Relaxed structures from a DFT study of the etch step (*N)2(*NH)SiF + HCl(g) → (*N)(*NH)SiClF + *NH (HCl breaking the Si-N back bond (to *N)) on β-Si3N4(0001) with 6.0 OH and 6.0 NH per nm²

They can include metastable forms, forms that only their symmetry keeps from distorting, and reference structures, such as a clean host or a free molecule. Many lattices were held, and may come from another functional. Learned potentials proposed many of the starting structures, and made any amorphous part.

A slab (1 Cl, 1 F, 36 H, 60 N, 8 O and 45 Si atoms), relaxed in r2SCAN+rVV10 with the first 60 atoms held:
151
Lattice="13.1581 0 0 -6.5791 11.3953 0 0 0 25" pbc="T T F"
H 10.907 0.976 6
H 6.859 1.361 6
H 1.971 1.461 6
H 4.328 4.775 6
H 0.28 5.159 6
H 8.55 5.26 6
H -2.251 8.573 6
H 6.859 8.958 6
H 1.971 9.058 6
H 4.546 1.866 6.36
H -0.657 2.727 6.36
H 9.269 3.005 6.359
H -2.033 5.664 6.36
H 5.922 6.525 6.36
H 2.689 6.803 6.359
H 4.546 9.463 6.36
H -0.657 10.323 6.36
H -3.89 10.602 6.359
N 8.772 0 7.197
Si 10.487 0.212 7.197
Si 7.731 1.379 7.197
Si 1.52 2.207 7.197
N -0.203 2.392 7.197
N 4.609 2.426 7.197
N 8.752 2.779 7.197
N 2.193 3.798 7.197
Si 3.908 4.011 7.197
Si 1.152 5.177 7.197
Si 8.099 6.006 7.197
N -1.97 6.225 7.197
N 6.376 6.191 7.197
N 2.173 6.577 7.197
N -4.386 7.597 7.197
Si -2.672 7.809 7.197
Si 7.731 8.975 7.197
Si 1.52 9.804 7.197
N -0.203 9.989 7.197
N 4.609 10.023 7.197
N -4.406 10.375 7.197
N 4.386 0 8.649
N 10.985 1.02 8.649
N 1.97 1.372 8.649
N 6.783 1.406 8.649
Si 5.059 1.591 8.649
Si -1.152 2.42 8.649
Si 9.251 3.586 8.649
N -2.193 3.799 8.649
N 4.406 4.818 8.649
N 0.203 5.205 8.649
N 8.549 5.171 8.649
Si -1.52 5.389 8.649
Si 5.427 6.218 8.649
Si 2.672 7.384 8.649
N 4.386 7.597 8.649
N -2.173 8.617 8.649
N 1.97 8.969 8.649
N 6.782 9.003 8.649
Si 5.059 9.188 8.649
Si -1.152 10.017 8.649
Si -3.908 11.183 8.649
Si 10.488 0.198 10.097
Si 7.741 1.39 10.095
Si 1.508 2.216 10.087
N -0.219 2.389 10.103
N 4.612 2.412 10.097
N 8.767 2.789 10.098
N 2.192 3.804 10.118
Si 3.914 4.001 10.096
Si 1.16 5.195 10.099
Si 8.086 6.007 10.098
N -1.965 6.203 10.101
N 6.359 6.196 10.098
N 2.189 6.591 10.1
N -4.384 7.595 10.115
Si -2.664 7.793 10.099
Si 7.739 8.984 10.097
Si 1.501 9.806 10.096
N -0.224 9.996 10.101
N 4.616 10.008 10.102
N -4.399 10.391 10.1
N 2.19 11.393 10.111
N 10.978 0.999 11.548
N 1.98 1.393 11.535
N 6.795 1.428 11.542
N 4.416 4.802 11.545
N 8.525 5.17 11.545
N -2.164 8.591 11.548
N 1.939 8.971 11.545
N 6.798 9.006 11.544
Si 5.077 1.587 11.556
Si -1.163 2.391 11.571
Si 9.248 3.601 11.563
N 0.22 5.228 11.55
Si -1.502 5.382 11.568
Si 5.417 6.213 11.562
Si 2.667 7.406 11.564
Si 5.084 9.194 11.572
Si -1.169 10.001 11.566
Si -3.918 11.195 11.566
N 4.383 0.002 11.666
N -2.187 3.79 11.671
N 4.387 7.605 11.67
N -4.445 10.342 12.948
Si 10.459 0.228 13.015
Si 7.727 1.356 13.005
Si 1.543 2.25 12.954
N -0.141 2.375 12.957
N 4.573 2.458 12.958
N 8.749 2.734 12.967
Si 3.898 4.035 13.011
Si 1.144 5.167 13.02
Si 8.118 6.013 13.012
N -2.013 6.244 12.968
N 6.412 6.211 12.97
N 2.178 6.535 12.968
Si -2.692 7.824 13.019
Si 7.731 8.953 13.012
Si 1.532 9.813 13.009
N -0.172 10.01 12.969
N 4.586 10.064 12.979
N 2.199 3.812 13.14
N 8.772 7.592 13.129
N 2.18 11.392 13.107
H 9.512 2.651 13.64
H -2.476 5.624 13.635
H 2.945 6.448 13.637
H 6.118 6.936 13.627
H -0.48 10.716 13.639
H 4.192 1.83 13.66
H -0.529 2.925 13.72
H 4.156 9.438 13.661
H -3.818 10.439 13.742
F 2.082 1.418 14.235
H 8.447 4.235 14.245
H 5.267 5.217 14.237
O 10.817 1.135 14.324
O 6.757 1.313 14.321
H 6.079 2.004 14.295
O 4.354 4.89 14.322
O 0.179 5.124 14.331
O 8.641 5.185 14.318
H -0.557 5.756 14.263
H 1.868 8.046 14.259
O -2.232 8.673 14.332
O 6.768 8.858 14.328
H -1.313 8.979 14.263
O 2.063 8.996 14.319
H 6.124 9.577 14.39
H 11.665 1.009 14.772
H 1.01 0.619 15.518
Cl 0.038 0.292 16.3

A slab (1 Cl, 1 F, 36 H, 60 N, 8 O and 45 Si atoms), relaxed in r2SCAN+rVV10 with the first 60 atoms held:
151
Lattice="13.1581 0 0 -6.5791 11.3953 0 0 0 25" pbc="T T F"
H 10.907 0.976 6
H 6.859 1.361 6
H 1.971 1.461 6
H 4.328 4.775 6
H 0.28 5.159 6
H 8.55 5.26 6
H -2.251 8.573 6
H 6.859 8.958 6
H 1.971 9.058 6
H 4.546 1.866 6.36
H -0.657 2.727 6.36
H 9.269 3.005 6.359
H -2.033 5.664 6.36
H 5.922 6.525 6.36
H 2.689 6.803 6.359
H 4.546 9.463 6.36
H -0.657 10.323 6.36
H -3.89 10.602 6.359
N 8.772 0 7.197
Si 10.487 0.212 7.197
Si 7.731 1.379 7.197
Si 1.52 2.207 7.197
N -0.203 2.392 7.197
N 4.609 2.426 7.197
N 8.752 2.779 7.197
N 2.193 3.798 7.197
Si 3.908 4.011 7.197
Si 1.152 5.177 7.197
Si 8.099 6.006 7.197
N -1.97 6.225 7.197
N 6.376 6.191 7.197
N 2.173 6.577 7.197
N -4.386 7.597 7.197
Si -2.672 7.809 7.197
Si 7.731 8.975 7.197
Si 1.52 9.804 7.197
N -0.203 9.989 7.197
N 4.609 10.023 7.197
N -4.406 10.375 7.197
N 4.386 0 8.649
N 10.985 1.02 8.649
N 1.97 1.372 8.649
N 6.783 1.406 8.649
Si 5.059 1.591 8.649
Si -1.152 2.42 8.649
Si 9.251 3.586 8.649
N -2.193 3.799 8.649
N 4.406 4.818 8.649
N 0.203 5.205 8.649
N 8.549 5.171 8.649
Si -1.52 5.389 8.649
Si 5.427 6.218 8.649
Si 2.672 7.384 8.649
N 4.386 7.597 8.649
N -2.173 8.617 8.649
N 1.97 8.969 8.649
N 6.782 9.003 8.649
Si 5.059 9.188 8.649
Si -1.152 10.017 8.649
Si -3.908 11.183 8.649
Si 10.486 0.201 10.097
Si 7.74 1.389 10.095
Si 1.509 2.217 10.088
N -0.218 2.389 10.101
N 4.614 2.412 10.096
N 8.765 2.79 10.098
N 2.193 3.806 10.113
Si 3.913 3.999 10.095
Si 1.161 5.196 10.099
Si 8.087 6.006 10.095
N -1.964 6.204 10.101
N 6.361 6.196 10.096
N 2.19 6.592 10.101
N -4.382 7.594 10.121
Si -2.66 7.793 10.1
Si 7.739 8.98 10.097
Si 1.501 9.805 10.098
N -0.224 9.993 10.101
N 4.621 10.011 10.104
N -4.401 10.389 10.102
N 2.189 11.392 10.107
N 10.962 1.012 11.542
N 1.987 1.4 11.531
N 6.797 1.43 11.543
N 4.417 4.799 11.543
N 0.222 5.228 11.549
N 8.527 5.169 11.544
N 1.942 8.973 11.546
Si 5.079 1.588 11.557
Si -1.16 2.39 11.571
Si 9.252 3.596 11.562
Si -1.498 5.379 11.566
Si 5.412 6.211 11.552
Si 2.666 7.408 11.567
N -2.163 8.592 11.551
N 6.796 8.985 11.553
Si 5.077 9.199 11.576
Si -1.165 10.003 11.568
Si -3.916 11.205 11.561
N 4.385 0.002 11.663
N -2.186 3.791 11.668
N 4.388 7.605 11.67
N -0.134 2.371 12.945
N -4.451 10.348 12.939
Si 10.466 0.235 13.015
Si 7.729 1.356 13.008
Si 1.548 2.236 12.969
N 4.578 2.457 12.961
N 8.747 2.74 12.972
Si 3.895 4.031 13.009
Si 1.145 5.16 13.02
Si 8.122 6.009 13.002
N -2.011 6.243 12.965
N 6.416 6.212 12.957
N 2.176 6.533 12.966
Si -2.678 7.824 13.021
Si 7.749 8.958 12.988
Si 1.542 9.813 13.015
N -0.167 10.009 12.97
N 4.612 10.09 12.962
N 8.764 0 13.108
N 2.2 3.808 13.139
N -4.38 7.591 13.145
H 4.167 1.831 13.65
H 9.514 2.65 13.641
H -2.457 5.622 13.641
H 2.938 6.457 13.642
H 6.081 6.916 13.612
H -0.473 10.716 13.64
H -0.552 2.833 13.748
H 4.404 9.496 13.761
H -3.903 10.539 13.772
F 2.103 1.405 14.219
H 8.443 4.238 14.245
H 5.285 5.183 14.231
O 10.832 1.16 14.309
O 6.755 1.316 14.319
H 6.056 1.988 14.27
O 4.362 4.89 14.318
O 0.185 5.129 14.336
O 8.621 5.192 14.326
H -0.541 5.77 14.272
H 1.853 8.048 14.27
O -2.227 8.662 14.343
H -1.313 8.985 14.275
O 2.051 8.996 14.331
O 6.792 8.911 14.363
H 11.616 0.933 14.835
H 7.236 8.399 15.052
H 6.559 10.377 15.288
Cl 6.487 11.332 16.189

A slab (1 Cl, 1 F, 36 H, 60 N, 8 O and 45 Si atoms), relaxed in r2SCAN+rVV10 with the first 60 atoms held:
151
Lattice="13.1581 0 0 -6.5791 11.3953 0 0 0 25" pbc="T T F"
H 10.907 0.976 6
H 6.859 1.361 6
H 1.971 1.461 6
H 4.328 4.775 6
H 0.28 5.159 6
H 8.55 5.26 6
H -2.251 8.573 6
H 6.859 8.958 6
H 1.971 9.058 6
H 4.546 1.866 6.36
H -0.657 2.727 6.36
H 9.269 3.005 6.359
H -2.033 5.664 6.36
H 5.922 6.525 6.36
H 2.689 6.803 6.359
H 4.546 9.463 6.36
H -0.657 10.323 6.36
H -3.89 10.602 6.359
N 8.772 0 7.197
Si 10.487 0.212 7.197
Si 7.731 1.379 7.197
Si 1.52 2.207 7.197
N -0.203 2.392 7.197
N 4.609 2.426 7.197
N 8.752 2.779 7.197
N 2.193 3.798 7.197
Si 3.908 4.011 7.197
Si 1.152 5.177 7.197
Si 8.099 6.006 7.197
N -1.97 6.225 7.197
N 6.376 6.191 7.197
N 2.173 6.577 7.197
N -4.386 7.597 7.197
Si -2.672 7.809 7.197
Si 7.731 8.975 7.197
Si 1.52 9.804 7.197
N -0.203 9.989 7.197
N 4.609 10.023 7.197
N -4.406 10.375 7.197
N 4.386 0 8.649
N 10.985 1.02 8.649
N 1.97 1.372 8.649
N 6.783 1.406 8.649
Si 5.059 1.591 8.649
Si -1.152 2.42 8.649
Si 9.251 3.586 8.649
N -2.193 3.799 8.649
N 4.406 4.818 8.649
N 0.203 5.205 8.649
N 8.549 5.171 8.649
Si -1.52 5.389 8.649
Si 5.427 6.218 8.649
Si 2.672 7.384 8.649
N 4.386 7.597 8.649
N -2.173 8.617 8.649
N 1.97 8.969 8.649
N 6.782 9.003 8.649
Si 5.059 9.188 8.649
Si -1.152 10.017 8.649
Si -3.908 11.183 8.649
N 8.772 0 10.118
Si 10.493 0.197 10.097
Si 7.741 1.391 10.097
Si 1.508 2.215 10.09
N -0.219 2.396 10.101
N 4.614 2.411 10.099
N 8.768 2.79 10.099
N 2.193 3.804 10.121
Si 3.915 3.998 10.095
Si 1.16 5.194 10.096
Si 8.085 6.007 10.098
N -1.964 6.206 10.099
N 6.358 6.191 10.099
N 2.185 6.592 10.1
N -4.384 7.595 10.114
Si -2.664 7.796 10.1
Si 7.739 8.983 10.097
Si 1.501 9.808 10.098
N -0.224 9.997 10.101
N 4.614 10.005 10.099
N -4.399 10.39 10.1
N 10.996 0.993 11.548
N 1.966 1.392 11.539
N 6.799 1.43 11.548
N 4.413 4.796 11.547
N 0.218 5.224 11.546
N 8.522 5.171 11.547
N -2.164 8.593 11.549
N 1.94 8.975 11.548
N 6.795 8.996 11.54
Si 5.079 1.585 11.56
Si -1.165 2.4 11.565
Si 9.246 3.603 11.564
Si -1.506 5.389 11.566
Si 5.416 6.206 11.564
Si 2.664 7.409 11.562
Si 5.082 9.182 11.563
Si -1.17 10.003 11.567
Si -3.92 11.196 11.567
N 4.382 0.004 11.662
N -2.189 3.795 11.667
N 4.383 7.596 11.663
N -4.45 10.338 12.938
Si 10.47 0.218 13.015
Si 7.733 1.358 13.014
Si 1.537 2.232 12.973
N -0.158 2.407 12.974
N 4.564 2.452 12.962
N 8.76 2.732 12.968
Si 3.894 4.028 13.01
Si 1.145 5.17 13.008
Si 8.117 6.013 13.016
N -2.013 6.249 12.966
N 6.409 6.208 12.973
N 2.173 6.537 12.966
Si -2.695 7.831 13.024
Si 7.727 8.955 13.013
Si 1.534 9.816 13.015
N -0.167 10.02 12.967
N 4.572 10.043 12.964
N 8.773 0 13.136
N 8.768 7.593 13.134
N 2.191 3.807 13.161
H 9.529 2.64 13.634
H -0.468 3.114 13.642
H -2.474 5.629 13.635
H 2.94 6.454 13.635
H 6.113 6.932 13.631
H 4.132 9.421 13.643
H -0.483 10.715 13.645
H 4.177 1.825 13.664
H -3.914 10.526 13.78
F 2.055 1.39 14.228
O 10.914 1.089 14.323
O 6.761 1.316 14.325
H 11.845 1.356 14.297
H 6.073 1.997 14.304
H 8.453 4.234 14.251
O 4.332 4.893 14.322
O 0.179 5.111 14.323
H 5.249 5.213 14.264
O 8.646 5.184 14.318
H -0.547 5.755 14.285
H 1.855 8.046 14.271
O -2.229 8.668 14.338
O 6.752 8.886 14.321
H -1.31 8.973 14.279
O 2.061 8.993 14.322
H 6.065 9.569 14.306
H 2.18 3.926 15.685
Cl 2.199 3.484 16.889

A slab (1 Cl, 1 F, 36 H, 60 N, 8 O and 45 Si atoms), relaxed in r2SCAN+rVV10 with the first 60 atoms held:
151
Lattice="13.1581 0 0 -6.5791 11.3953 0 0 0 25" pbc="T T F"
H 10.907 0.976 6
H 6.859 1.361 6
H 1.971 1.461 6
H 4.328 4.775 6
H 0.28 5.159 6
H 8.55 5.26 6
H -2.251 8.573 6
H 6.859 8.958 6
H 1.971 9.058 6
H 4.546 1.866 6.36
H -0.657 2.727 6.36
H 9.269 3.005 6.359
H -2.033 5.664 6.36
H 5.922 6.525 6.36
H 2.689 6.803 6.359
H 4.546 9.463 6.36
H -0.657 10.323 6.36
H -3.89 10.602 6.359
N 8.772 0 7.197
Si 10.487 0.212 7.197
Si 7.731 1.379 7.197
Si 1.52 2.207 7.197
N -0.203 2.392 7.197
N 4.609 2.426 7.197
N 8.752 2.779 7.197
N 2.193 3.798 7.197
Si 3.908 4.011 7.197
Si 1.152 5.177 7.197
Si 8.099 6.006 7.197
N -1.97 6.225 7.197
N 6.376 6.191 7.197
N 2.173 6.577 7.197
N -4.386 7.597 7.197
Si -2.672 7.809 7.197
Si 7.731 8.975 7.197
Si 1.52 9.804 7.197
N -0.203 9.989 7.197
N 4.609 10.023 7.197
N -4.406 10.375 7.197
N 4.386 0 8.649
N 10.985 1.02 8.649
N 1.97 1.372 8.649
N 6.783 1.406 8.649
Si 5.059 1.591 8.649
Si -1.152 2.42 8.649
Si 9.251 3.586 8.649
N -2.193 3.799 8.649
N 4.406 4.818 8.649
N 0.203 5.205 8.649
N 8.549 5.171 8.649
Si -1.52 5.389 8.649
Si 5.427 6.218 8.649
Si 2.672 7.384 8.649
N 4.386 7.597 8.649
N -2.173 8.617 8.649
N 1.97 8.969 8.649
N 6.782 9.003 8.649
Si 5.059 9.188 8.649
Si -1.152 10.017 8.649
Si -3.908 11.183 8.649
N 8.769 0.014 10.119
Si 10.491 0.209 10.101
Si 7.736 1.404 10.102
Si 1.506 2.212 10.083
N -0.219 2.398 10.111
N 4.625 2.423 10.093
N 8.78 2.793 10.107
Si 3.907 4.001 10.107
Si 1.158 5.201 10.112
Si 8.08 5.988 10.105
N -1.971 6.198 10.1
N 6.349 6.159 10.11
N 2.19 6.596 10.096
N 8.768 7.576 10.118
Si -2.671 7.789 10.096
Si 7.742 8.968 10.091
Si 1.508 9.82 10.091
N -0.217 9.987 10.098
N 4.616 10.018 10.095
N -4.375 10.349 10.078
N 2.184 3.803 10.161
N 2.064 1.313 11.409
Si 2.704 7.444 11.527
N -2.167 8.586 11.546
N 1.96 8.994 11.536
N 6.803 9.018 11.537
Si -3.868 11.139 11.532
N 10.992 1.002 11.556
N 6.785 1.454 11.552
Si 5.06 1.59 11.556
Si -1.13 2.387 11.602
Si 9.268 3.591 11.58
N 4.345 4.803 11.583
N 8.534 5.158 11.554
N 0.221 5.278 11.576
Si -1.509 5.391 11.571
Si 5.398 6.192 11.572
N 4.415 7.616 11.632
Si 5.094 9.204 11.557
Si -1.147 9.981 11.569
N -2.152 3.784 11.711
N -2.159 11.376 11.673
H 2.411 1.937 12.127
H 0.319 1.19 12.745
N 4.427 2.45 12.923
N 2.271 6.597 12.932
N -4.42 10.319 12.922
Si 10.448 0.234 13.023
Si 7.715 1.365 13.015
N -0.099 2.097 12.989
N 8.756 2.73 12.982
Si 8.108 6.004 13.018
N -2.063 6.245 12.957
N 6.4 6.193 12.974
Si -2.721 7.833 13.016
Si 7.723 8.959 13.01
Si 1.546 9.81 13.014
N -0.157 9.975 12.975
N 4.572 10.064 12.961
N 8.751 0.004 13.128
Si 3.785 4.04 13.063
Si 1.12 5.371 13.059
N 8.747 7.589 13.134
N 2.055 3.941 13.405
H 4.07 1.805 13.626
H -2.523 5.621 13.623
H 3.023 6.52 13.614
H 6.104 6.911 13.638
H 4.152 9.434 13.646
H -0.479 10.673 13.647
H 9.522 2.614 13.65
H -3.819 10.442 13.73
Si 1.026 2.771 14.108
H -0.689 6.059 14.074
H 5.286 5.152 14.205
O 10.84 1.115 14.337
O 6.715 1.321 14.307
H 11.715 1.538 14.257
H 6.029 2.004 14.296
H 8.463 4.23 14.255
O 4.365 4.862 14.346
O 8.635 5.184 14.326
O 0.15 5.616 14.324
H 1.861 8.078 14.341
O -2.246 8.665 14.332
H -1.319 8.945 14.281
O 6.751 8.909 14.319
O 2.09 9.019 14.333
H 6.071 9.599 14.309
Cl 2.15 1.295 14.988
F 0.178 3.253 15.35

A slab (1 Cl, 1 F, 36 H, 60 N, 8 O and 45 Si atoms), relaxed in r2SCAN+rVV10 with the first 60 atoms held:
151
Lattice="13.1581 0 0 -6.5791 11.3953 0 0 0 25" pbc="T T F"
H 10.907 0.976 6
H 6.859 1.361 6
H 1.971 1.461 6
H 4.328 4.775 6
H 0.28 5.159 6
H 8.55 5.26 6
H -2.251 8.573 6
H 6.859 8.958 6
H 1.971 9.058 6
H 4.546 1.866 6.36
H -0.657 2.727 6.36
H 9.269 3.005 6.359
H -2.033 5.664 6.36
H 5.922 6.525 6.36
H 2.689 6.803 6.359
H 4.546 9.463 6.36
H -0.657 10.323 6.36
H -3.89 10.602 6.359
N 8.772 0 7.197
Si 10.487 0.212 7.197
Si 7.731 1.379 7.197
Si 1.52 2.207 7.197
N -0.203 2.392 7.197
N 4.609 2.426 7.197
N 8.752 2.779 7.197
N 2.193 3.798 7.197
Si 3.908 4.011 7.197
Si 1.152 5.177 7.197
Si 8.099 6.006 7.197
N -1.97 6.225 7.197
N 6.376 6.191 7.197
N 2.173 6.577 7.197
N -4.386 7.597 7.197
Si -2.672 7.809 7.197
Si 7.731 8.975 7.197
Si 1.52 9.804 7.197
N -0.203 9.989 7.197
N 4.609 10.023 7.197
N -4.406 10.375 7.197
N 4.386 0 8.649
N 10.985 1.02 8.649
N 1.97 1.372 8.649
N 6.783 1.406 8.649
Si 5.059 1.591 8.649
Si -1.152 2.42 8.649
Si 9.251 3.586 8.649
N -2.193 3.799 8.649
N 4.406 4.818 8.649
N 0.203 5.205 8.649
N 8.549 5.171 8.649
Si -1.52 5.389 8.649
Si 5.427 6.218 8.649
Si 2.672 7.384 8.649
N 4.386 7.597 8.649
N -2.173 8.617 8.649
N 1.97 8.969 8.649
N 6.782 9.003 8.649
Si 5.059 9.188 8.649
Si -1.152 10.017 8.649
Si -3.908 11.183 8.649
N 8.768 0.014 10.118
Si 10.489 0.207 10.099
Si 7.739 1.407 10.102
Si 1.51 2.211 10.082
N -0.216 2.393 10.11
N 4.629 2.425 10.094
N 8.785 2.794 10.109
Si 3.91 4.002 10.106
Si 1.158 5.196 10.115
Si 8.08 5.987 10.108
N -1.964 6.202 10.1
N 6.348 6.161 10.109
N 2.185 6.595 10.097
N 8.764 7.575 10.116
Si -2.675 7.792 10.095
Si 7.74 8.967 10.092
Si 1.506 9.82 10.09
N -0.217 9.987 10.097
N 4.612 10.016 10.094
N -4.382 10.353 10.077
N 2.188 3.801 10.16
N 2.073 1.317 11.409
Si 2.698 7.443 11.527
N -2.199 8.611 11.534
N 1.961 8.995 11.535
N 6.797 9.022 11.536
Si -3.867 11.137 11.53
N 10.993 0.998 11.555
N 6.79 1.455 11.553
Si 5.068 1.589 11.554
Si -1.133 2.385 11.594
Si 9.274 3.598 11.584
N 4.348 4.806 11.581
N 8.532 5.157 11.556
N 0.226 5.255 11.587
Si -1.509 5.401 11.578
Si 5.405 6.196 11.573
N 4.409 7.613 11.638
Si 5.088 9.202 11.556
Si -1.153 9.98 11.566
N -2.143 3.783 11.711
N -2.158 11.381 11.675
H 2.475 1.945 12.096
H 0.298 1.15 12.735
N 4.435 2.453 12.921
N -2.064 6.28 12.909
N 2.252 6.6 12.938
N -4.431 10.331 12.923
Si 10.444 0.232 13.021
Si 7.719 1.369 13.016
N -0.096 2.066 12.984
N 8.761 2.73 12.981
Si 8.129 6.006 13.028
N 6.409 6.196 12.971
Si -2.722 7.836 13.009
Si 7.717 8.964 13.01
Si 1.54 9.812 13.011
N -0.159 9.97 12.966
N 4.565 10.061 12.961
N 8.749 0.004 13.132
Si 3.8 4.043 13.056
Si 1.117 5.363 13.062
N 8.741 7.603 13.135
N 2.066 3.928 13.395
H 4.102 1.808 13.635
H 3.006 6.529 13.618
H 6.117 6.92 13.631
H 4.139 9.43 13.641
H 9.521 2.628 13.657
H -3.808 10.426 13.719
H -0.501 10.636 13.659
H -2.051 5.763 13.78
Si 1.067 2.721 14.057
H 11.726 1.525 14.234
H 5.285 5.177 14.191
O 10.85 1.109 14.336
O 6.723 1.331 14.314
H 6.058 2.033 14.316
H 8.439 4.234 14.268
O 4.37 4.868 14.343
O 0.139 5.663 14.329
H 1.839 8.077 14.322
O -2.265 8.67 14.334
H -1.317 8.865 14.336
O 6.74 8.924 14.318
O 2.079 9.016 14.332
H 6.048 9.603 14.284
O 8.601 5.187 14.351
Cl 2.155 1.275 15.002
H 0.199 5.098 15.105
F 0.228 3.282 15.305

A slab (1 Cl, 1 F, 36 H, 60 N, 8 O and 45 Si atoms), relaxed in r2SCAN+rVV10 with the first 60 atoms held:
151
Lattice="13.1581 0 0 -6.5791 11.3953 0 0 0 25" pbc="T T F"
H 10.907 0.976 6
H 6.859 1.361 6
H 1.971 1.461 6
H 4.328 4.775 6
H 0.28 5.159 6
H 8.55 5.26 6
H -2.251 8.573 6
H 6.859 8.958 6
H 1.971 9.058 6
H 4.546 1.866 6.36
H -0.657 2.727 6.36
H 9.268 3.005 6.359
H -2.033 5.664 6.36
H 5.922 6.525 6.36
H 2.69 6.803 6.359
H 4.546 9.463 6.36
H -0.657 10.323 6.36
H -3.89 10.602 6.359
N 8.772 0 7.197
Si 10.487 0.212 7.197
Si 7.731 1.378 7.197
Si 1.52 2.207 7.197
N -0.203 2.392 7.197
N 4.609 2.426 7.197
N 8.752 2.779 7.197
N 2.193 3.798 7.197
Si 3.908 4.011 7.197
Si 1.152 5.177 7.197
Si 8.099 6.006 7.197
N -1.97 6.225 7.197
N 6.376 6.19 7.197
N 2.173 6.577 7.197
N -4.386 7.597 7.197
Si -2.672 7.809 7.197
Si 7.731 8.975 7.197
Si 1.52 9.804 7.197
N -0.203 9.989 7.197
N 4.609 10.023 7.197
N -4.406 10.375 7.197
N 4.386 0 8.649
N 10.985 1.02 8.649
N 1.97 1.372 8.649
N 6.782 1.406 8.649
Si 5.059 1.591 8.649
Si -1.152 2.42 8.649
Si 9.251 3.586 8.649
N -2.193 3.798 8.649
N 4.406 4.818 8.649
N 0.203 5.205 8.649
N 8.549 5.171 8.649
Si -1.52 5.39 8.649
Si 5.427 6.218 8.649
Si 2.672 7.384 8.649
N 4.386 7.597 8.649
N -2.173 8.617 8.649
N 1.97 8.969 8.649
N 6.782 9.003 8.649
Si 5.059 9.188 8.649
Si -1.152 10.017 8.649
Si -3.908 11.183 8.649
N 8.773 0.015 10.132
Si 10.496 0.215 10.109
Si 7.73 1.401 10.101
Si 1.51 2.206 10.101
N -0.219 2.412 10.124
N 4.598 2.414 10.09
N 8.771 2.789 10.1
N 2.181 3.804 10.145
Si 3.898 4.001 10.104
Si 1.155 5.197 10.109
Si 8.075 5.988 10.103
N -1.973 6.202 10.096
N 6.346 6.163 10.108
N 2.186 6.596 10.095
N 8.766 7.571 10.119
Si -2.674 7.791 10.094
Si 7.747 8.965 10.087
Si 1.505 9.819 10.091
N -0.217 9.991 10.097
N 4.617 10.021 10.097
N -4.346 10.32 10.066
N 1.96 1.28 11.451
N 6.773 1.453 11.546
Si 2.693 7.437 11.529
N -2.168 8.581 11.546
N 1.947 8.99 11.539
N 6.802 9.013 11.532
Si 5.095 9.189 11.547
Si -3.889 11.141 11.528
N 11 1.009 11.585
Si 5.04 1.593 11.556
Si -1.123 2.415 11.61
Si 9.255 3.597 11.563
N 4.35 4.796 11.576
N 8.515 5.157 11.553
N 0.214 5.274 11.569
Si -1.516 5.39 11.563
Si 5.394 6.187 11.568
N 4.405 7.608 11.628
Si -1.167 9.988 11.558
N -2.18 11.383 11.645
N -2.18 3.793 11.67
H 1.235 1.323 12.167
N 4.462 2.44 12.945
N 2.251 6.603 12.942
N -4.418 10.306 12.912
Si 10.425 0.193 12.995
Si 7.699 1.367 13.007
N 8.756 2.72 12.963
Si 8.099 6.004 13.016
N -2.066 6.239 12.954
N 6.394 6.201 12.969
Si -2.723 7.829 13.015
Si 7.723 8.954 13.006
Si 1.515 9.801 13.012
N -0.182 9.989 12.97
N 4.547 10.031 12.955
N -0.178 2.288 13.073
Si 3.797 4.019 13.05
Si 1.115 5.351 13.052
N 8.745 7.583 13.141
N 2.152 11.391 13.142
N 2.078 3.942 13.377
H 3.955 1.79 13.544
H 9.521 2.648 13.632
H -2.529 5.612 13.615
H 3.023 6.48 13.595
H 6.092 6.914 13.634
H 4.097 9.388 13.608
H -0.5 10.691 13.64
H -0.849 1.873 13.737
H -3.832 10.453 13.726
Si 1.084 2.785 14.115
H -0.69 6.013 14.082
H 5.949 1.946 14.204
H 8.413 4.224 14.248
H 5.287 5.144 14.203
O 10.909 1.061 14.321
O 6.71 1.344 14.305
O 4.362 4.869 14.329
O 8.613 5.172 14.324
O 0.144 5.561 14.325
H 1.88 8.058 14.297
O -2.246 8.654 14.336
H -1.323 8.945 14.276
O 6.739 8.916 14.31
O 2.057 9.012 14.335
H 6.048 9.595 14.257
Cl 2.222 1.266 14.938
H 10.526 0.809 15.167
F 0.355 3.202 15.461
